Relaxed surfaces of CuIrO4 (Cmmm)

Miller indices refer to the conventional cell with roughly a = 6.3 Å, b = 6.5 Å, c = 3.1 Å. A slab's termination, or an adsorbate's site, needn't be the most stable one. Unless it was free, the lattice is the bulk crystal's, which may come from another functional.

A (010) slab (4 Cu, 4 Ir and 16 O atoms), relaxed in RPBE:
24
Lattice="3.0609 0 0 0 6.2795 0 0 0 28.3087" pbc="T T F"
O 0 0 7.351
O 1.53 1.912 8.519
O 1.53 4.367 8.519
Ir 1.53 0 8.581
Cu 0 3.14 8.715
O 0 0 9.815
O 0 3.14 11.076
O 1.53 1.247 12.284
Ir 1.53 3.14 12.338
O 1.53 5.032 12.284
Cu 0 0 12.394
O 0 3.14 13.589
O 0 0 14.72
Cu 0 3.14 15.914
Ir 1.53 0 15.971
O 1.53 1.893 16.025
O 1.53 4.387 16.025
O 0 0 17.232
O 0 3.14 18.494
Cu 0 0 19.594
Ir 1.53 3.14 19.728
O 1.53 1.228 19.79
O 1.53 5.052 19.79
O 0 3.14 20.958

A (010) slab with H added as an adsorbate (8 Cu, 1 H, 8 Ir and 32 O atoms), relaxed in RPBE with the first 36 atoms held:
49
Lattice="6.1219 0 0 0 6.2795 0 0 0 28.3087" pbc="T T F"
O 0 0 6.101
O 3.061 0 6.101
Ir 1.53 0 7.331
Ir 4.591 0 7.331
O 1.53 1.912 7.269
O 4.591 1.912 7.269
O 1.53 4.367 7.269
O 4.591 4.367 7.269
Cu 0 3.14 7.465
Cu 3.061 3.14 7.465
O 0 0 8.565
O 3.061 0 8.565
O 0 3.14 9.826
O 3.061 3.14 9.826
O 1.53 1.247 11.034
O 4.591 1.247 11.034
O 1.53 5.032 11.034
O 4.591 5.032 11.034
Cu 0 0 11.144
Cu 3.061 0 11.144
Ir 1.53 3.14 11.088
Ir 4.591 3.14 11.088
O 0 3.14 12.339
O 3.061 3.14 12.339
O 0 0 13.47
O 3.061 0 13.47
Ir 1.53 0 14.721
Ir 4.591 0 14.721
Cu 0 3.14 14.664
Cu 3.061 3.14 14.664
O 1.53 1.893 14.775
O 4.591 1.893 14.775
O 1.53 4.387 14.775
O 4.591 4.387 14.775
O 0 0 15.982
O 3.061 0 15.982
O 3.061 3.134 17.121
O 0 3.125 17.173
Cu 0 6.275 18.183
Cu 3.061 0.003 18.295
Ir 1.567 3.143 18.365
Ir 4.555 3.143 18.365
O 1.52 1.241 18.523
O 4.602 1.241 18.523
O 1.528 5.04 18.482
O 4.594 5.04 18.482
O 3.061 3.142 19.626
O 0 3.206 19.76
H 0 2.395 20.301

A (010) slab with H added as an adsorbate (8 Cu, 1 H, 8 Ir and 32 O atoms), relaxed in RPBE with the first 36 atoms held:
49
Lattice="6.1219 0 0 0 6.2795 0 0 0 28.3087" pbc="T T F"
O 0 0 6.101
O 3.061 0 6.101
Ir 1.53 0 7.331
Ir 4.591 0 7.331
O 1.53 1.912 7.269
O 4.591 1.912 7.269
O 1.53 4.367 7.269
O 4.591 4.367 7.269
Cu 0 3.14 7.465
Cu 3.061 3.14 7.465
O 0 0 8.565
O 3.061 0 8.565
O 0 3.14 9.826
O 3.061 3.14 9.826
O 1.53 1.247 11.034
O 4.591 1.247 11.034
O 1.53 5.032 11.034
O 4.591 5.032 11.034
Cu 0 0 11.144
Cu 3.061 0 11.144
Ir 1.53 3.14 11.088
Ir 4.591 3.14 11.088
O 0 3.14 12.339
O 3.061 3.14 12.339
O 0 0 13.47
O 3.061 0 13.47
Ir 1.53 0 14.721
Ir 4.591 0 14.721
Cu 0 3.14 14.664
Cu 3.061 3.14 14.664
O 1.53 1.893 14.775
O 4.591 1.893 14.775
O 1.53 4.387 14.775
O 4.591 4.387 14.775
O 0 0 15.982
O 3.061 0 15.982
O 3.061 3.14 17.147
O 0 3.14 17.184
Cu 0 0 18.199
Cu 3.061 0 18.275
Ir 1.572 3.14 18.383
Ir 4.55 3.14 18.383
O 1.536 1.236 18.497
O 4.586 1.236 18.496
O 1.536 5.043 18.497
O 4.586 5.043 18.496
O 0 3.14 19.686
O 3.061 3.14 19.654
H 6.119 3.14 20.654

A (010) slab with OH added as an adsorbate (8 Cu, 1 H, 8 Ir and 33 O atoms), relaxed in RPBE with the first 36 atoms held:
50
Lattice="6.1219 0 0 0 6.2795 0 0 0 28.3087" pbc="T T F"
O 0 0 6.101
O 3.061 0 6.101
Ir 1.53 0 7.331
Ir 4.591 0 7.331
O 1.53 1.912 7.269
O 4.591 1.912 7.269
O 1.53 4.367 7.269
O 4.591 4.367 7.269
Cu 0 3.14 7.465
Cu 3.061 3.14 7.465
O 0 0 8.565
O 3.061 0 8.565
O 0 3.14 9.826
O 3.061 3.14 9.826
O 1.53 1.247 11.034
O 4.591 1.247 11.034
O 1.53 5.032 11.034
O 4.591 5.032 11.034
Cu 0 0 11.144
Cu 3.061 0 11.144
Ir 1.53 3.14 11.088
Ir 4.591 3.14 11.088
O 0 3.14 12.339
O 3.061 3.14 12.339
O 0 0 13.47
O 3.061 0 13.47
Ir 1.53 0 14.721
Ir 4.591 0 14.721
Cu 0 3.14 14.664
Cu 3.061 3.14 14.664
O 1.53 1.893 14.775
O 4.591 1.893 14.775
O 1.53 4.387 14.775
O 4.591 4.387 14.775
O 0 0 15.982
O 3.061 0 15.982
O 3.07 3.106 17.13
O 6.119 3.089 17.182
Cu 0.002 6.241 18.178
Cu 3.061 6.249 18.32
Ir 1.566 3.096 18.382
Ir 4.556 3.123 18.379
O 1.521 1.203 18.525
O 1.525 5.005 18.474
O 4.589 5.029 18.474
O 4.614 1.218 18.588
O 3.058 3.15 19.631
O 6.108 3.233 19.761
H 5.536 1.591 20.56
O 6.078 2.338 20.902

A (010) slab with OH added as an adsorbate (8 Cu, 1 H, 8 Ir and 33 O atoms), relaxed in RPBE with the first 36 atoms held:
50
Lattice="6.1219 0 0 0 6.2795 0 0 0 28.3087" pbc="T T F"
O 0 0 6.101
O 3.061 0 6.101
Ir 1.53 0 7.331
Ir 4.591 0 7.331
O 1.53 1.912 7.269
O 4.591 1.912 7.269
O 1.53 4.367 7.269
O 4.591 4.367 7.269
Cu 0 3.14 7.465
Cu 3.061 3.14 7.465
O 0 0 8.565
O 3.061 0 8.565
O 0 3.14 9.826
O 3.061 3.14 9.826
O 1.53 1.247 11.034
O 4.591 1.247 11.034
O 1.53 5.032 11.034
O 4.591 5.032 11.034
Cu 0 0 11.144
Cu 3.061 0 11.144
Ir 1.53 3.14 11.088
Ir 4.591 3.14 11.088
O 0 3.14 12.339
O 3.061 3.14 12.339
O 0 0 13.47
O 3.061 0 13.47
Ir 1.53 0 14.721
Ir 4.591 0 14.721
Cu 0 3.14 14.664
Cu 3.061 3.14 14.664
O 1.53 1.893 14.775
O 4.591 1.893 14.775
O 1.53 4.387 14.775
O 4.591 4.387 14.775
O 0 0 15.982
O 3.061 0 15.982
O 0.032 3.14 17.211
O 3.068 3.14 17.181
Cu 0.023 0 18.243
Cu 3.08 0 18.333
Ir 1.595 3.14 18.44
Ir 4.572 3.14 18.411
O 1.562 1.232 18.541
O 4.602 1.231 18.514
O 1.562 5.048 18.541
O 4.602 5.049 18.514
O 0.003 3.14 19.68
O 3.097 3.14 19.697
O 6.095 3.14 21.142
H 5.122 3.14 21.288

A (101) slab (8 Cu, 8 Ir and 32 O atoms), relaxed in r2SCAN:
48
Lattice="6.3221 0 0 0 6.9789 0 0 0 25.7059" pbc="T T F"
O 0 3.664 6.587
O 0 0.805 7.335
Ir 0 2.49 7.835
O 1.807 5.862 8.068
O 4.515 5.862 8.068
Cu 0 6.039 8.301
O 3.161 1.141 8.542
Ir 3.161 6.395 9.205
O 1.186 2.936 9.258
O 5.136 2.936 9.258
Cu 3.161 2.834 9.369
O 0 5.288 10.021
O 3.161 4.694 10.053
O 1.921 0.078 10.659
O 4.401 0.078 10.659
Cu 0 0.031 10.845
Ir 0 3.554 10.79
O 3.161 2.41 11.335
O 0 1.843 11.536
Ir 3.161 0.709 12.069
Cu 3.161 4.21 12.113
O 1.213 4.203 12.194
O 5.109 4.203 12.194
O 3.161 6.015 12.834
O 0 6.525 12.856
O 1.948 1.358 13.497
O 4.374 1.358 13.497
Cu 0 1.351 13.578
Ir 0 4.852 13.622
O 3.161 3.718 14.154
O 0 3.151 14.355
Cu 3.161 5.53 14.846
Ir 3.161 2.007 14.9
O 1.24 5.483 15.032
O 5.082 5.483 15.032
O 0 0.867 15.638
O 3.161 0.274 15.67
Cu 0 2.727 16.322
O 1.975 2.627 16.432
O 4.347 2.627 16.432
Ir 0 6.145 16.486
O 0 4.421 17.15
Cu 3.161 6.502 17.39
O 1.354 6.678 17.623
O 4.968 6.678 17.623
Ir 3.161 3.074 17.854
O 3.161 4.758 18.358
O 3.161 1.898 19.101

A (111) slab (10 Cu, 10 Ir and 40 O atoms), relaxed in r2SCAN:
60
Lattice="6.9789 0 0 1.382 6.9068 0 0 0 26.064" pbc="T T F"
O 3.26 1.492 7.131
O 7.44 4.946 7.131
O 5.536 2.994 7.221
O 2.737 6.448 7.22
Cu 1.47 1.263 7.983
Ir 4.846 1.487 7.961
Cu 5.65 4.716 7.983
Ir 2.047 4.941 7.961
O 6.473 0.878 8.552
O 3.675 4.332 8.551
O 1.37 3.038 8.674
O 5.55 6.492 8.674
O 4.178 1.814 9.719
O 1.379 5.267 9.719
O 1.824 0.465 9.794
O 6.004 3.919 9.794
Ir 3.514 0.091 10.47
Cu 6.993 0.151 10.485
Ir 0.716 3.544 10.47
Cu 4.195 3.605 10.485
O 2.392 3.245 11.208
O 6.572 6.698 11.208
O 6.998 1.89 11.259
O 4.199 5.343 11.259
O 2.85 0.65 12.263
O 4.659 2.769 12.288
O 7.031 4.103 12.263
O 1.86 6.223 12.288
Cu 2.833 2.427 13.032
Ir 6.322 2.427 13.032
Ir 3.524 5.88 13.032
Cu 7.013 5.88 13.032
O 5.614 0.751 13.801
O 1.007 2.085 13.776
O 2.816 4.204 13.801
O 5.187 5.538 13.776
O 5.646 2.964 14.805
O 2.848 6.418 14.806
O 3.274 1.61 14.857
O 7.454 5.063 14.856
Cu 1.471 1.249 15.579
Ir 4.95 1.31 15.594
Cu 5.651 4.703 15.579
Ir 2.151 4.763 15.594
O 6.64 0.936 16.27
O 1.488 3.04 16.345
O 3.842 4.389 16.27
O 5.668 6.494 16.345
O 4.296 1.816 17.39
O 1.497 5.269 17.39
O 1.991 0.523 17.513
O 6.171 3.976 17.512
Cu 6.994 0.138 18.081
Ir 0.82 3.367 18.103
Cu 4.196 3.591 18.082
Ir 5 6.82 18.103
O 7.109 1.86 18.844
O 4.311 5.313 18.844
O 2.406 3.362 18.933
O 6.586 6.815 18.933

A (100) slab (4 Cu, 4 Ir and 16 O atoms), relaxed in r2SCAN:
24
Lattice="3.1056 0 0 0 6.3221 0 0 0 27.4063" pbc="T T F"
O 1.553 3.161 7.171
O 0 1.884 8.927
Ir 1.553 3.161 8.913
O 0 4.438 8.927
Cu 0 0 9.26
O 1.553 0 10.309
O 1.553 3.161 10.764
Cu 0 3.161 12.089
Ir 1.553 0 12.195
O 0 1.226 12.153
O 0 5.096 12.153
O 1.553 3.161 13.372
O 1.553 0 14.035
Ir 1.553 3.161 15.212
Cu 0 0 15.318
O 0 1.935 15.254
O 0 4.387 15.254
O 1.553 0 16.644
O 1.553 3.161 17.098
Cu 0 3.161 18.147
Ir 1.553 0 18.495
O 0 1.277 18.48
O 0 5.045 18.48
O 1.553 0 20.236

A (201) slab (10 Cu, 10 Ir and 40 O atoms), relaxed in r2SCAN:
60
Lattice="6.3221 0 0 0 8.8113 0 0 0 27.9504" pbc="T T F"
O 0 1.674 6.679
Ir 0 1.32 8.337
O 0 8.448 8.826
O 3.161 0.071 9.18
O 0 4.628 9.344
O 1.227 2.258 9.467
O 5.095 2.258 9.467
O 1.843 6.605 9.643
O 4.479 6.605 9.643
Cu 3.161 1.839 9.734
Cu 0 6.561 9.788
Ir 3.161 7.578 10.49
Ir 0 3.408 10.669
O 3.161 2.544 11.485
O 1.933 0.021 11.581
O 4.389 0.021 11.581
O 1.227 4.509 11.724
O 5.096 4.509 11.724
O 0 6.965 11.671
Cu 0 0.035 11.817
Cu 3.161 4.432 11.816
O 0 2.001 11.909
O 3.161 6.394 11.962
Ir 3.161 1.072 12.736
Ir 0 5.562 12.916
O 3.161 4.614 13.845
O 0 0.2 13.913
Cu 0 2.172 13.946
O 1.946 2.178 13.867
O 4.376 2.178 13.867
Cu 3.161 6.605 13.992
O 3.161 8.577 14.024
O 0 4.163 14.092
O 1.215 6.599 14.07
O 5.107 6.599 14.07
Ir 3.161 3.215 15.021
Ir 0 7.705 15.201
O 0 2.383 15.975
O 3.161 6.777 16.028
Cu 0 4.346 16.121
Cu 3.161 8.742 16.12
O 1.934 4.268 16.214
O 4.388 4.268 16.214
O 3.161 1.813 16.266
O 1.228 8.757 16.356
O 5.094 8.757 16.356
O 0 6.234 16.453
Ir 3.161 5.369 17.268
Ir 0 1.199 17.447
Cu 3.161 2.216 18.149
Cu 0 6.937 18.204
O 1.318 2.171 18.294
O 5.004 2.171 18.294
O 1.934 6.519 18.47
O 4.388 6.519 18.47
O 3.161 4.15 18.593
O 0 8.705 18.757
O 3.161 0.329 19.115
Ir 3.161 7.456 19.601
O 3.161 7.099 21.259

A (130) slab (12 Cu, 12 Ir and 48 O atoms), relaxed in r2SCAN:
72
Lattice="3.1056 0 0 0 19.7864 0 0 0 26.6215" pbc="T T F"
O 0 9.462 7.088
O 0 19.409 7.118
O 1.553 7.356 7.546
O 1.553 17.244 7.649
Cu 0 6.441 7.867
Ir 1.553 9.157 8.24
Ir 1.553 18.876 8.19
O 1.553 10.941 8.731
O 1.553 0.888 8.825
O 0 15.307 9.048
O 0 5.151 9.181
Cu 0 11.996 9.326
Cu 0 1.937 9.378
O 0 8.693 9.399
O 0 18.597 9.406
O 1.553 3.143 9.603
O 1.553 13.16 9.554
Ir 1.553 14.929 10.18
Ir 1.553 4.837 10.403
O 1.553 6.661 10.768
O 1.553 16.661 10.821
Cu 0 7.903 11.233
O 0 11.168 11.196
Cu 0 17.864 11.22
O 0 1.403 11.319
O 0 14.466 11.322
O 0 4.452 11.548
O 1.553 9.05 11.743
O 1.553 19.023 11.709
Ir 1.553 0.938 12.438
Ir 1.553 10.805 12.36
O 1.553 12.593 12.86
O 0 17.196 13.047
O 1.553 2.674 13.09
O 0 7.233 13.082
Cu 0 13.82 13.167
Cu 0 3.871 13.448
O 0 10.458 13.533
O 1.553 15.017 13.525
O 0 0.494 13.568
O 1.553 5.098 13.755
Ir 1.553 16.753 14.177
Ir 1.553 6.886 14.256
O 1.553 8.641 14.873
O 1.553 18.454 14.906
O 0 13.238 15.067
O 0 3.225 15.294
O 0 16.288 15.297
O 0 6.522 15.419
Cu 0 9.787 15.383
Cu 0 19.613 15.395
O 1.553 1.03 15.794
O 1.553 11.03 15.847
Ir 1.553 12.854 16.212
Ir 1.553 2.762 16.435
O 1.553 14.547 17.012
O 1.553 4.53 17.063
O 0 8.998 17.217
Cu 0 15.753 17.238
O 0 18.88 17.209
Cu 0 5.694 17.289
O 0 12.539 17.434
O 0 2.383 17.567
O 1.553 16.802 17.79
O 1.553 6.75 17.884
Ir 1.553 8.534 18.376
Ir 1.553 18.601 18.425
Cu 0 11.249 18.748
O 1.553 0.446 18.966
O 1.553 10.334 19.07
O 0 8.228 19.527
O 0 18.068 19.497

A (130) slab (12 Cu, 12 Ir and 48 O atoms), relaxed in r2SCAN:
72
Lattice="3.1056 0 0 0 19.7864 0 0 0 28.6184" pbc="T T F"
O 0 1.654 7.05
O 1.553 19.321 7.505
Cu 0 18.391 7.843
Ir 1.553 1.335 8.194
O 1.553 3.107 8.722
O 0 17.037 9.101
O 0 7.407 9.199
O 0 0.856 9.341
Cu 0 4.148 9.342
O 1.553 5.31 9.607
O 1.553 15.067 9.749
Ir 1.553 7.03 10.334
Ir 1.553 16.699 10.332
O 1.553 18.553 10.629
O 1.553 8.832 10.807
Cu 0 0.003 11.146
O 0 13.231 11.149
O 0 3.294 11.168
Cu 0 9.895 11.396
O 0 6.616 11.488
O 0 16.444 11.519
O 1.553 11.067 11.615
O 1.553 1.162 11.675
Ir 1.553 2.904 12.322
Ir 1.553 12.825 12.269
O 1.553 4.677 12.868
O 1.553 14.54 12.967
O 0 19.092 12.987
Cu 0 5.878 13.305
O 0 9.125 13.279
O 0 12.361 13.405
Cu 0 15.746 13.356
O 0 2.523 13.478
O 1.553 16.951 13.692
O 1.553 7.032 13.822
Ir 1.553 18.738 14.161
Ir 1.553 8.776 14.449
O 1.553 0.696 14.788
O 1.553 10.563 14.918
O 0 5.204 15.132
O 0 15.153 15.205
Cu 0 1.849 15.305
Cu 0 11.768 15.254
O 0 18.389 15.331
O 0 8.421 15.623
O 1.553 12.973 15.644
O 1.553 3.051 15.742
Ir 1.553 4.823 16.288
Ir 1.553 14.689 16.341
O 1.553 6.565 16.935
O 1.553 16.447 16.996
O 0 1.111 17.122
O 0 11.07 17.091
Cu 0 17.619 17.214
O 0 4.433 17.442
Cu 0 7.724 17.464
O 0 14.283 17.462
O 1.553 18.681 17.803
O 1.553 8.961 17.981
Ir 1.553 0.697 18.275
Ir 1.553 10.815 18.278
O 1.553 12.446 18.861
O 1.553 2.417 19.003
Cu 0 3.579 19.268
O 0 6.871 19.269
O 0 0.32 19.411
O 0 10.476 19.509
O 1.553 4.62 19.888
Ir 1.553 6.392 20.416
Cu 0 9.123 20.767
O 1.553 8.193 21.105
O 0 6.073 21.56
